Relaxed surfaces of Ti13W2O32 (C2)

Miller indices refer to the conventional cell with roughly a = 10.7 Å, b = 10.7 Å, c = 9.4 Å, beta = 90.1°. A slab's termination, or an adsorbate's site, needn't be the most stable one. Unless it was free, the lattice is the bulk crystal's, which may come from another functional.

A (001) slab (64 O, 26 Ti and 4 W atoms), relaxed in r2SCAN+rVV10 with the first 54 atoms held:
94
Lattice="7.5963 0 0 -0.003 7.5963 0 0 0 33.6161" pbc="T T F"
O 1.885 3.791 12.141
O 5.632 3.786 12.096
O 5.612 7.595 12.146
O 1.904 0.002 12.226
Ti 1.841 1.881 12.482
Ti 5.653 1.896 12.538
Ti 1.819 5.728 12.538
Ti 5.666 5.707 12.594
O 7.549 1.934 12.93
O 7.545 5.645 12.85
O 3.756 5.663 12.935
O 3.763 1.915 12.98
O 5.69 1.846 14.548
O 1.846 5.63 14.517
O 5.654 5.657 14.501
O 1.819 1.872 14.581
Ti 3.754 1.84 14.927
Ti 3.73 5.641 14.877
O 7.549 7.534 14.941
W 7.572 1.69 15.048
Ti 7.562 5.567 14.976
O 7.527 3.715 15.195
O 3.756 3.748 15.278
O 3.72 7.554 15.271
O 7.551 1.861 16.819
O 7.552 5.594 16.798
O 3.778 1.85 16.873
O 3.773 5.645 16.874
Ti 7.556 3.848 17.245
Ti 3.738 3.762 17.252
Ti 3.652 7.541 17.258
O 1.855 3.727 17.63
O 5.651 3.724 17.631
O 1.905 7.544 17.706
O 5.638 7.546 17.685
O 3.753 3.745 19.225
O 7.543 3.779 19.233
O 3.784 7.57 19.309
Ti 1.932 7.535 19.528
W 5.809 7.526 19.456
Ti 5.66 3.747 19.577
Ti 1.86 3.77 19.627
O 7.562 7.546 19.563
O 5.628 5.682 19.923
O 1.845 1.846 20.003
O 5.656 1.812 19.956
O 1.87 5.653 19.987
O 5.585 3.739 21.524
O 1.838 3.744 21.569
O 5.565 7.548 21.574
O 1.854 7.551 21.653
Ti 1.794 1.834 21.91
Ti 5.606 1.849 21.966
Ti 1.772 5.681 21.966
O 7.58 5.501 7.198
O 3.8 1.757 7.305
O 3.814 5.5 7.417
Ti 3.732 0.102 7.87
Ti 3.787 3.819 7.879
Ti 0.009 4.051 7.896
O 1.867 3.584 8.215
O 5.738 3.552 8.211
O 1.943 7.535 8.291
O 5.712 7.535 8.26
O 3.842 0.182 9.837
O 3.805 3.805 9.782
O 7.586 4.066 9.858
W 5.853 7.545 10.033
Ti 5.718 3.764 10.145
Ti 1.963 7.565 10.08
Ti 1.895 3.807 10.196
O 0.01 7.533 10.156
O 5.787 1.864 10.537
O 5.579 5.738 10.494
O 1.82 1.903 10.574
O 2.012 5.708 10.564
Ti 5.532 5.678 21.985
O 7.487 1.835 22.278
O 3.684 5.529 22.342
O 7.476 5.572 22.258
O 3.699 1.808 22.433
O 1.787 5.716 23.912
O 5.569 5.75 23.878
O 1.745 1.907 24.029
O 5.637 1.886 23.987
Ti 7.483 5.522 24.145
Ti 3.68 1.719 24.313
Ti 3.671 5.519 24.269
O 7.454 3.826 24.513
W 7.501 1.728 24.606
O 7.479 7.51 24.568
O 3.687 0.043 24.796
O 3.702 3.866 24.803
O 7.494 1.909 26.292

A (001) slab (96 O, 39 Ti and 6 W atoms), relaxed in r2SCAN+rVV10 with the first 58 atoms held:
141
Lattice="7.5963 0 0 -0.003 7.5963 0 0 0 43.0437" pbc="T T F"
O 7.551 1.861 16.819
O 7.552 5.594 16.798
O 3.778 1.85 16.873
O 3.773 5.645 16.874
Ti 7.556 3.848 17.245
Ti 3.738 3.762 17.252
Ti 3.652 7.541 17.258
O 1.855 3.727 17.63
O 5.651 3.724 17.631
O 1.905 7.544 17.706
O 5.638 7.546 17.685
O 3.753 3.745 19.225
O 7.543 3.779 19.233
O 3.784 7.57 19.309
Ti 1.932 7.535 19.528
W 5.809 7.526 19.456
Ti 5.66 3.747 19.577
Ti 1.86 3.77 19.627
O 7.562 7.546 19.563
O 5.628 5.682 19.923
O 1.845 1.846 20.003
O 5.656 1.812 19.956
O 1.87 5.653 19.987
O 5.585 3.739 21.524
O 1.838 3.744 21.569
O 5.565 7.548 21.574
O 1.854 7.551 21.653
Ti 1.794 1.834 21.91
Ti 5.606 1.849 21.966
Ti 1.772 5.681 21.966
Ti 5.619 5.66 22.022
O 7.498 5.598 22.278
O 3.716 1.868 22.407
O 7.502 1.887 22.357
O 3.709 5.616 22.363
O 1.799 5.583 23.945
O 5.607 5.61 23.929
O 1.772 1.825 24.009
O 5.643 1.799 23.976
Ti 3.683 5.594 24.305
Ti 3.707 1.793 24.354
Ti 7.515 5.52 24.403
O 7.502 7.487 24.369
W 7.525 1.643 24.476
O 7.48 3.668 24.623
O 3.709 3.701 24.706
O 3.673 7.507 24.699
O 7.504 1.814 26.246
O 7.505 5.547 26.225
O 3.731 1.803 26.3
O 3.726 5.598 26.302
Ti 3.691 3.715 26.679
Ti 7.509 3.8 26.673
Ti 3.605 7.493 26.686
O 1.808 3.68 27.057
O 5.604 3.677 27.058
O 1.858 7.497 27.134
O 5.591 7.499 27.113
O 7.576 5.506 7.192
O 3.8 1.758 7.299
O 3.812 5.504 7.417
Ti 3.734 0.104 7.867
Ti 3.783 3.821 7.875
Ti 0.006 4.057 7.891
O 1.864 3.587 8.209
O 5.735 3.553 8.206
O 1.938 7.54 8.283
O 5.71 7.535 8.263
O 3.837 0.191 9.832
O 3.801 3.799 9.777
O 7.582 4.076 9.853
W 5.847 7.542 10.037
Ti 5.714 3.762 10.139
Ti 1.956 7.573 10.067
Ti 1.89 3.811 10.193
O 0.005 7.521 10.164
O 5.794 1.863 10.537
O 5.566 5.736 10.493
O 1.802 1.904 10.57
O 2.018 5.716 10.56
O 5.593 0 12.144
O 1.884 3.795 12.128
O 5.627 3.782 12.088
O 1.916 0.011 12.233
Ti 1.831 1.883 12.479
Ti 5.651 1.894 12.542
Ti 1.834 5.742 12.528
Ti 5.669 5.699 12.597
O 7.543 5.653 12.832
O 7.547 1.936 12.939
O 3.754 5.657 12.944
O 3.76 1.926 12.974
O 5.687 1.844 14.549
O 1.843 5.629 14.513
O 5.655 5.652 14.498
O 1.817 1.872 14.583
Ti 3.751 1.84 14.925
Ti 3.724 5.64 14.878
O 7.546 7.532 14.941
W 7.572 1.688 15.049
Ti 7.563 5.566 14.975
O 7.524 3.715 15.195
O 3.754 3.747 15.279
O 3.719 7.554 15.27
O 3.706 3.682 28.656
O 7.497 3.717 28.66
O 3.736 7.507 28.729
W 5.761 7.485 28.883
Ti 5.611 3.669 29.008
Ti 1.885 7.494 28.954
O 7.514 7.479 29.004
Ti 1.808 3.676 29.055
O 1.806 1.786 29.444
O 5.607 1.752 29.386
O 1.833 5.592 29.408
O 5.576 5.624 29.352
O 1.768 3.672 31.003
O 5.561 3.67 30.958
O 5.48 7.488 30.993
O 1.848 7.49 31.069
Ti 1.782 5.66 31.344
Ti 1.714 1.804 31.398
Ti 5.518 5.643 31.403
Ti 5.625 1.818 31.456
O 7.457 1.741 31.726
O 7.456 5.537 31.675
O 3.659 5.442 31.761
O 3.665 1.765 31.893
O 1.767 5.67 33.332
O 5.55 5.696 33.3
O 5.623 1.837 33.448
O 1.701 1.847 33.479
Ti 7.476 5.468 33.553
Ti 3.65 1.666 33.749
Ti 3.644 5.458 33.686
O 7.437 3.762 33.943
O 7.451 7.461 34.034
W 7.472 1.679 34.103
O 3.673 3.806 34.234
O 3.66 7.581 34.221
O 7.474 1.855 35.787
